Relaxed structures from a DFT study of a single Mo adatom on one layer of pseudomorphic Ru on Mo(110)

They can include metastable forms and reference structures, such as a clean host or a free molecule. Learned potentials proposed many of the starting structures, and made any amorphous part.

A clean slab (Mo48Ru16), relaxed in r2SCAN+rVV10 with the first 32 atoms held:
64
Lattice="10.8887 0 0 -3.6296 10.266 0 0 0 22.2" pbc="T T F"
Mo 0 0 2
Mo 2.722 0 2
Mo 5.444 0 2
Mo 8.167 0 2
Mo -0.907 2.567 2
Mo 1.815 2.567 2
Mo 4.537 2.567 2
Mo 7.259 2.567 2
Mo -1.815 5.133 2
Mo 0.907 5.133 2
Mo 3.63 5.133 2
Mo 6.352 5.133 2
Mo -2.722 7.7 2
Mo 0 7.7 2
Mo 2.722 7.7 2
Mo 5.444 7.7 2
Mo 0.907 1.283 4.223
Mo 3.63 1.283 4.223
Mo 6.352 1.283 4.223
Mo 9.074 1.283 4.223
Mo 0 3.85 4.223
Mo 2.722 3.85 4.223
Mo 5.444 3.85 4.223
Mo 8.167 3.85 4.223
Mo -0.907 6.416 4.223
Mo 1.815 6.416 4.223
Mo 4.537 6.416 4.223
Mo 7.259 6.416 4.223
Mo -1.815 8.983 4.223
Mo 0.907 8.983 4.223
Mo 3.63 8.983 4.223
Mo 6.352 8.983 4.223
Mo -0.845 2.522 6.432
Mo 4.599 2.522 6.432
Mo -2.66 7.655 6.432
Mo 2.785 7.655 6.432
Mo 2.722 0 6.508
Mo 8.166 0 6.508
Mo 1.863 2.571 6.474
Mo 7.307 2.571 6.474
Mo 0.907 5.133 6.508
Mo 3.641 5.086 6.474
Mo 6.351 5.133 6.508
Mo 9.085 5.086 6.474
Mo 0.048 7.704 6.474
Mo 5.492 7.704 6.474
Mo 1.826 10.219 6.474
Mo 7.271 10.219 6.474
Ru 0.6 1.5 8.422
Ru 6.045 1.5 8.422
Ru -1.214 6.633 8.422
Ru 4.23 6.633 8.422
Ru 3.324 1.786 8.469
Ru 8.769 1.786 8.469
Ru -0.576 3.97 8.469
Ru 4.869 3.97 8.469
Ru 2.191 4.225 8.476
Ru 7.635 4.225 8.476
Ru 1.51 6.919 8.469
Ru 6.954 6.919 8.469
Ru -2.39 9.103 8.469
Ru 3.054 9.103 8.469
Ru 0.376 9.358 8.476
Ru 5.821 9.358 8.476

A clean slab (Mo48Ru16), relaxed in PBEsol with the first 32 atoms held:
64
Lattice="10.8412 0 0 -3.6138 10.2212 0 0 0 22.1032" pbc="T T F"
Mo 0 0 1.991
Mo 2.71 0 1.991
Mo 5.421 0 1.991
Mo 8.131 0 1.991
Mo -0.903 2.555 1.991
Mo 1.807 2.555 1.991
Mo 4.517 2.555 1.991
Mo 7.228 2.555 1.991
Mo -1.807 5.111 1.991
Mo 0.903 5.111 1.991
Mo 3.614 5.111 1.991
Mo 6.324 5.111 1.991
Mo -2.71 7.666 1.991
Mo 0 7.666 1.991
Mo 2.71 7.666 1.991
Mo 5.421 7.666 1.991
Mo 0.903 1.278 4.204
Mo 3.614 1.278 4.204
Mo 6.324 1.278 4.204
Mo 9.034 1.278 4.204
Mo 0 3.833 4.204
Mo 2.71 3.833 4.204
Mo 5.421 3.833 4.204
Mo 8.131 3.833 4.204
Mo -0.903 6.388 4.204
Mo 1.807 6.388 4.204
Mo 4.517 6.388 4.204
Mo 7.228 6.388 4.204
Mo -1.807 8.944 4.204
Mo 0.903 8.944 4.204
Mo 3.614 8.944 4.204
Mo 6.324 8.944 4.204
Mo -0.836 2.507 6.401
Mo 4.585 2.507 6.401
Mo 1.861 2.561 6.444
Mo 7.282 2.561 6.444
Mo 3.626 5.058 6.444
Mo 9.047 5.058 6.444
Mo -2.643 7.618 6.401
Mo 2.778 7.618 6.401
Mo 0.054 7.672 6.444
Mo 5.475 7.672 6.444
Mo 1.819 10.168 6.444
Mo 7.24 10.168 6.444
Mo 2.71 0 6.477
Mo 8.131 0 6.477
Mo 0.903 5.111 6.477
Mo 6.324 5.111 6.477
Ru 0.591 1.499 8.387
Ru 6.012 1.499 8.387
Ru 3.31 1.778 8.435
Ru 8.73 1.778 8.435
Ru -0.573 3.953 8.435
Ru 4.848 3.953 8.435
Ru 2.183 4.206 8.443
Ru 7.603 4.206 8.443
Ru -1.216 6.609 8.387
Ru 4.205 6.609 8.387
Ru 1.503 6.888 8.435
Ru 6.924 6.888 8.435
Ru -2.379 9.063 8.435
Ru 3.041 9.063 8.435
Ru 0.376 9.317 8.443
Ru 5.796 9.317 8.443

A clean slab (Mo48Ru16), relaxed in RPBE with the first 32 atoms held:
64
Lattice="10.9981 0 0 -3.666 10.3691 0 0 0 22.4231" pbc="T T F"
Mo 0 0 2.02
Mo 2.749 0 2.02
Mo 5.499 0 2.02
Mo 8.249 0 2.02
Mo -0.916 2.592 2.02
Mo 1.833 2.592 2.02
Mo 4.583 2.592 2.02
Mo 7.332 2.592 2.02
Mo -1.833 5.185 2.02
Mo 0.917 5.185 2.02
Mo 3.666 5.185 2.02
Mo 6.416 5.185 2.02
Mo -2.749 7.777 2.02
Mo 0 7.777 2.02
Mo 2.75 7.777 2.02
Mo 5.499 7.777 2.02
Mo 0.916 1.296 4.265
Mo 3.666 1.296 4.265
Mo 6.416 1.296 4.265
Mo 9.165 1.296 4.265
Mo 0 3.889 4.265
Mo 2.749 3.889 4.265
Mo 5.499 3.889 4.265
Mo 8.249 3.889 4.265
Mo -0.916 6.481 4.265
Mo 1.833 6.481 4.265
Mo 4.583 6.481 4.265
Mo 7.332 6.481 4.265
Mo -1.833 9.073 4.265
Mo 0.916 9.073 4.265
Mo 3.666 9.073 4.265
Mo 6.416 9.073 4.265
Mo -0.85 2.545 6.499
Mo 4.649 2.545 6.499
Mo 1.886 2.596 6.54
Mo 7.385 2.596 6.54
Mo 3.68 5.133 6.54
Mo 9.179 5.133 6.54
Mo -2.683 7.73 6.499
Mo 2.816 7.73 6.499
Mo 0.053 7.781 6.54
Mo 5.552 7.781 6.54
Mo 1.847 10.318 6.54
Mo 7.346 10.318 6.54
Mo 0.919 5.183 6.571
Mo 6.418 5.183 6.571
Mo -0.914 10.368 6.571
Mo 4.585 10.368 6.571
Ru 0.597 1.522 8.51
Ru 6.096 1.522 8.51
Ru -1.236 6.707 8.51
Ru 4.263 6.707 8.51
Ru 3.352 1.808 8.56
Ru 8.851 1.808 8.56
Ru -0.587 4.014 8.56
Ru 4.912 4.014 8.56
Ru 2.208 4.271 8.567
Ru 7.707 4.271 8.567
Ru 1.519 6.992 8.56
Ru 7.018 6.992 8.56
Ru -2.42 9.198 8.56
Ru 3.079 9.198 8.56
Ru 0.375 9.456 8.567
Ru 5.874 9.456 8.567
